Relaxed structures from a DFT study of Sn on Mo's site beside a vacancy of S in free-standing monolayer 2H-MoS2

They can include metastable forms and reference structures, such as a clean host or a free molecule. Learned potentials proposed many of the starting structures, and made any amorphous part.

A slab (Mo35S71Sn), relaxed in rev-vdW-DF2:
107
Lattice="19.0201 0 0 -9.5101 16.4719 0 0 0 19" pbc="T T F"
S 0.002 2.082 7.739
S 3.22 1.83 7.998
S 15.804 1.828 7.999
S -1.628 4.64 7.961
S 1.631 4.64 7.96
S 0.001 7.361 8.035
S 6.358 1.842 8.073
S 9.512 1.84 8.092
S 12.666 1.842 8.074
S 4.778 4.591 8.064
S 7.934 4.587 8.098
S 11.09 4.587 8.098
S 14.246 4.59 8.065
S -3.181 7.338 8.07
S 3.184 7.338 8.069
S 6.351 7.332 8.101
S 9.512 7.33 8.115
S 12.672 7.332 8.101
S -4.751 10.06 8.103
S -1.585 10.077 8.08
S 1.588 10.077 8.08
S 4.754 10.059 8.103
S 7.935 10.073 8.123
S 11.087 10.074 8.123
S -6.301 12.777 8.106
S -3.154 12.805 8.093
S 0.001 12.814 8.086
S 3.156 12.805 8.093
S 6.303 12.775 8.106
S -7.859 15.478 8.082
S -4.717 15.542 8.071
S 4.719 15.542 8.072
S 7.862 15.476 8.085
S -1.572 15.559 8.083
S 1.576 15.559 8.084
S 9.512 12.845 8.163
Mo -1.558 2.801 9.44
Mo 1.561 2.801 9.44
Mo 3.226 0.029 9.607
Mo 6.354 0.007 9.644
Mo 12.67 0.007 9.645
Mo 15.798 0.027 9.609
Mo 4.752 2.76 9.618
Mo 14.272 2.759 9.619
Mo -3.162 5.493 9.618
Mo 0.002 5.488 9.551
Mo 3.165 5.494 9.616
Mo -1.582 8.235 9.632
Mo 1.585 8.235 9.631
Mo 9.512 0.007 9.657
Sn 0.005 0.274 9.691
Mo 7.926 2.752 9.659
Mo 11.098 2.752 9.659
Mo 6.34 5.497 9.658
Mo 9.512 5.495 9.674
Mo 12.684 5.497 9.659
Mo -4.748 8.228 9.664
Mo 4.75 8.228 9.663
Mo 7.925 8.239 9.684
Mo 11.099 8.239 9.685
Mo -6.324 10.964 9.684
Mo -3.158 10.978 9.664
Mo 0.001 10.981 9.652
Mo 3.161 10.978 9.664
Mo 6.326 10.963 9.685
Mo 9.511 10.988 9.703
Mo -7.836 13.693 9.697
Mo -4.728 13.72 9.665
Mo -1.576 13.729 9.658
Mo 1.579 13.729 9.658
Mo 4.73 13.719 9.666
Mo 7.838 13.692 9.697
S 3.065 1.876 11.124
S 15.96 1.875 11.125
S -1.527 4.513 11.116
S 1.531 4.514 11.116
S 6.319 1.842 11.21
S 9.512 1.836 11.227
S 12.705 1.841 11.211
S 4.733 4.572 11.2
S 7.918 4.576 11.233
S 11.105 4.576 11.234
S 14.29 4.571 11.202
S -3.145 7.297 11.209
S 0.002 7.281 11.171
S 3.148 7.297 11.208
S 6.33 7.315 11.24
S 9.512 7.318 11.25
S 12.693 7.315 11.24
S -4.73 10.047 11.241
S -1.573 10.049 11.219
S 1.576 10.049 11.219
S 4.732 10.047 11.241
S -3.145 12.81 11.233
S 0.001 12.809 11.226
S 3.148 12.809 11.233
S -7.806 15.506 11.247
S 7.81 15.504 11.247
S -4.738 15.586 11.208
S -1.582 15.566 11.222
S 1.585 15.566 11.223
S 4.74 15.585 11.209
S 7.92 10.064 11.261
S 11.103 10.064 11.26
S -6.274 12.777 11.259
S 6.276 12.775 11.26
S 9.512 12.846 11.25

A slab (Mo35S71Sn, charge -1, net moment 1 μB), relaxed in rev-vdW-DF2:
107
Lattice="19.0201 0 0 -9.5101 16.4719 0 0 0 19" pbc="T T F"
S 0.001 2.072 7.731
S 3.204 1.83 8.025
S 15.817 1.829 8.025
S -1.619 4.625 7.978
S 1.619 4.625 7.978
S 0 7.359 8.045
S 6.348 1.837 8.093
S 9.51 1.836 8.108
S 12.672 1.837 8.093
S 4.769 4.587 8.079
S 7.929 4.581 8.111
S 11.091 4.581 8.11
S 14.251 4.586 8.079
S -3.178 7.335 8.077
S 3.178 7.335 8.078
S 6.346 7.328 8.11
S 9.51 7.326 8.123
S 12.674 7.328 8.109
S -4.748 10.06 8.108
S -1.585 10.079 8.087
S 1.585 10.079 8.087
S 4.748 10.06 8.108
S 7.928 10.071 8.128
S 11.092 10.071 8.128
S -6.303 12.78 8.107
S -3.158 12.809 8.104
S 0 12.816 8.097
S 3.157 12.809 8.104
S 6.302 12.779 8.106
S -7.891 15.49 8.105
S -4.734 15.546 8.087
S 4.733 15.546 8.087
S 7.889 15.488 8.105
S -1.579 15.559 8.099
S 1.579 15.558 8.099
S 9.51 12.833 8.162
Mo -1.555 2.8 9.475
Mo 1.556 2.801 9.476
Mo 3.212 0.032 9.628
Mo 15.809 0.031 9.627
Mo 4.744 2.759 9.637
Mo 14.277 2.758 9.637
Mo -3.158 5.495 9.628
Mo 0 5.492 9.565
Mo 3.158 5.495 9.628
Mo -1.582 8.238 9.639
Mo 1.582 8.238 9.639
Mo 6.345 0.001 9.661
Mo 9.51 0.003 9.671
Mo 12.675 0.001 9.661
Sn 0.002 0.326 9.71
Mo 7.922 2.748 9.673
Mo 11.099 2.748 9.673
Mo 6.335 5.494 9.669
Mo 9.51 5.492 9.683
Mo 12.685 5.494 9.668
Mo -4.745 8.229 9.67
Mo 4.745 8.229 9.67
Mo 7.921 8.237 9.689
Mo 11.099 8.237 9.689
Mo -6.318 10.966 9.688
Mo -3.159 10.978 9.671
Mo 0 10.982 9.66
Mo 3.159 10.978 9.671
Mo 6.318 10.966 9.688
Mo 9.51 10.981 9.702
Mo -7.844 13.678 9.698
Mo -4.736 13.72 9.676
Mo -1.578 13.728 9.67
Mo 1.578 13.728 9.67
Mo 4.735 13.719 9.676
Mo 7.843 13.678 9.698
S 3.063 1.873 11.149
S 15.958 1.872 11.148
S -1.527 4.522 11.137
S 1.528 4.523 11.137
S 6.314 1.838 11.225
S 9.51 1.833 11.24
S 12.707 1.838 11.224
S 4.728 4.575 11.213
S 7.915 4.575 11.243
S 11.105 4.575 11.242
S 14.293 4.575 11.213
S -3.145 7.301 11.216
S 0 7.288 11.181
S 3.145 7.301 11.217
S 6.326 7.316 11.245
S 12.694 7.315 11.245
S -4.73 10.048 11.246
S 4.73 10.048 11.246
S -1.574 10.051 11.226
S 1.574 10.051 11.227
S -3.151 12.809 11.241
S 0 12.808 11.236
S 3.151 12.809 11.241
S 9.51 12.834 11.246
S -4.755 15.58 11.225
S -1.587 15.562 11.236
S 1.587 15.562 11.236
S 4.755 15.58 11.224
S 9.51 7.318 11.254
S 7.916 10.064 11.261
S 11.104 10.064 11.26
S -6.282 12.779 11.269
S 6.282 12.778 11.269
S -7.847 15.503 11.261
S 7.847 15.502 11.259

A slab (Mo35S71Sn, charge -2), relaxed in rev-vdW-DF2:
107
Lattice="19.0201 0 0 -9.5101 16.4719 0 0 0 19" pbc="T T F"
S 0 2.073 7.728
S 3.197 1.83 8.035
S 15.823 1.829 8.037
S -1.613 4.626 7.983
S 1.613 4.626 7.983
S 6.343 1.834 8.103
S 9.51 1.833 8.118
S 12.677 1.834 8.105
S 4.765 4.587 8.085
S 7.928 4.578 8.118
S 11.093 4.577 8.119
S 14.256 4.586 8.086
S -3.175 7.337 8.083
S 3.175 7.338 8.081
S 6.342 7.327 8.115
S 9.51 7.325 8.128
S 12.678 7.326 8.116
S 0 7.363 8.05
S -4.742 10.06 8.11
S -1.583 10.082 8.093
S 1.583 10.082 8.093
S 4.742 10.061 8.11
S 7.921 10.069 8.132
S 11.1 10.068 8.132
S -6.305 12.782 8.103
S -3.159 12.81 8.112
S 0 12.818 8.105
S 3.159 12.811 8.112
S 6.304 12.782 8.104
S -7.915 15.498 8.12
S -4.74 15.544 8.09
S 4.74 15.544 8.092
S 7.916 15.499 8.122
S -1.581 15.557 8.108
S 1.581 15.557 8.109
S 9.51 12.815 8.154
Mo -1.553 2.809 9.488
Mo 1.553 2.808 9.487
Mo 3.212 0.029 9.631
Mo 15.808 0.029 9.634
Mo 4.737 2.759 9.643
Mo 14.283 2.759 9.645
Mo -3.154 5.499 9.634
Mo 0 5.499 9.571
Mo 3.155 5.499 9.632
Mo -1.581 8.241 9.645
Mo 1.581 8.241 9.645
Mo 9.51 0 9.68
Sn 0.001 0.351 9.722
Mo 7.92 2.745 9.681
Mo 11.1 2.745 9.682
Mo 6.332 5.493 9.674
Mo 9.51 5.49 9.689
Mo 12.688 5.493 9.675
Mo -4.741 8.231 9.674
Mo 4.741 8.231 9.674
Mo 7.919 8.235 9.691
Mo 11.101 8.235 9.691
Mo -6.306 10.97 9.689
Mo -3.157 10.977 9.676
Mo 0 10.984 9.667
Mo 3.157 10.977 9.676
Mo 6.307 10.97 9.689
Mo 9.51 10.978 9.699
Mo -7.86 13.659 9.692
Mo -4.741 13.72 9.679
Mo -1.578 13.727 9.677
Mo 1.578 13.727 9.678
Mo 4.741 13.72 9.68
Mo 7.86 13.659 9.694
Mo -3.17 16.467 9.669
Mo 3.17 16.467 9.67
S -1.525 4.529 11.147
S 1.526 4.529 11.146
S 6.307 1.835 11.229
S 9.51 1.831 11.247
S 12.712 1.835 11.231
S 3.058 1.868 11.153
S 15.962 1.868 11.155
S 4.723 4.576 11.218
S 7.913 4.574 11.247
S 11.107 4.574 11.248
S 14.297 4.576 11.219
S -3.142 7.304 11.222
S 0 7.293 11.187
S 3.143 7.304 11.222
S 6.324 7.316 11.247
S 12.696 7.317 11.248
S -1.574 10.054 11.233
S 1.574 10.053 11.233
S -3.157 12.81 11.245
S 0 12.808 11.244
S 3.156 12.809 11.245
S 9.511 12.819 11.242
S -4.766 15.576 11.232
S -1.59 15.56 11.244
S 1.589 15.56 11.244
S 4.765 15.575 11.234
S 9.51 7.321 11.256
S 4.728 10.05 11.251
S -4.728 10.05 11.251
S 7.911 10.065 11.257
S 11.109 10.065 11.257
S -6.292 12.783 11.272
S 6.291 12.783 11.272
S -7.876 15.507 11.254
S 7.876 15.506 11.257
